Relaxed structures: Ni3Ga4 with Cu on 5 of 24 Ni sites

The cell and atoms relaxed within their starting symmetry. The learned potential PET-MAD chose the sites of any additives.

The crystal (Cu5Ga32Ni19), relaxed in r2SCAN:
{"group": "C2", "cell": {"a": 11.412, "b": 16.141, "c": 9.843, "beta": 125.1}, "sites": [["Cu", "2a", 0, 0.2567, 0], ["Cu", "4c", 0.1365, 0.1214, 0.7564], ["Cu", "4c", 0.2392, 0.7535, 0.4926], ["Ga", "4c", 0.0004, 0.4999, 0.7505], ["Ga", "4c", 0.0009, 0.9961, 0.7506], ["Ga", "4c", 0.0038, 0.246, 0.2667], ["Ga", "4c", 0.0096, 0.756, 0.7665], ["Ga", "4c", 0.1094, 0.6238, 0.9962], ["Ga", "4c", 0.1115, 0.8765, 0.5], ["Ga", "4c", 0.1122, 0.3797, 0.5004], ["Ga", "4c", 0.117, 0.1237, 0.0092], ["Ga", "4c", 0.12, 0.8702, 0.9888], ["Ga", "4c", 0.1213, 0.1287, 0.483], ["Ga", "4c", 0.1257, 0.6158, 0.51], ["Ga", "4c", 0.1309, 0.3829, 0.0105], ["Ga", "4c", 0.2391, 0.7514, 0.2381], ["Ga", "4c", 0.2413, 0.4925, 0.2378], ["Ga", "4c", 0.2427, 0.754, 0.7491], ["Ga", "4c", 0.2449, 0.5048, 0.7398], ["Ni", "2a", 0, 0.9933, 0], ["Ni", "2b", 0, 0.0092, 0.5], ["Ni", "2b", 0, 0.7425, 0.5], ["Ni", "4c", 0.1212, 0.3695, 0.2573], ["Ni", "4c", 0.1224, 0.6289, 0.7577], ["Ni", "4c", 0.1318, 0.3738, 0.7639], ["Ni", "4c", 0.1348, 0.6257, 0.2667], ["Ni", "4c", 0.1365, 0.8775, 0.2594], ["Ni", "4c", 0.2359, 0.2453, 0.9907], ["Ni", "4c", 0.2453, 0.9969, 0.5065], ["Ni", "4c", 0.2456, 0.0048, 0.0048]]}
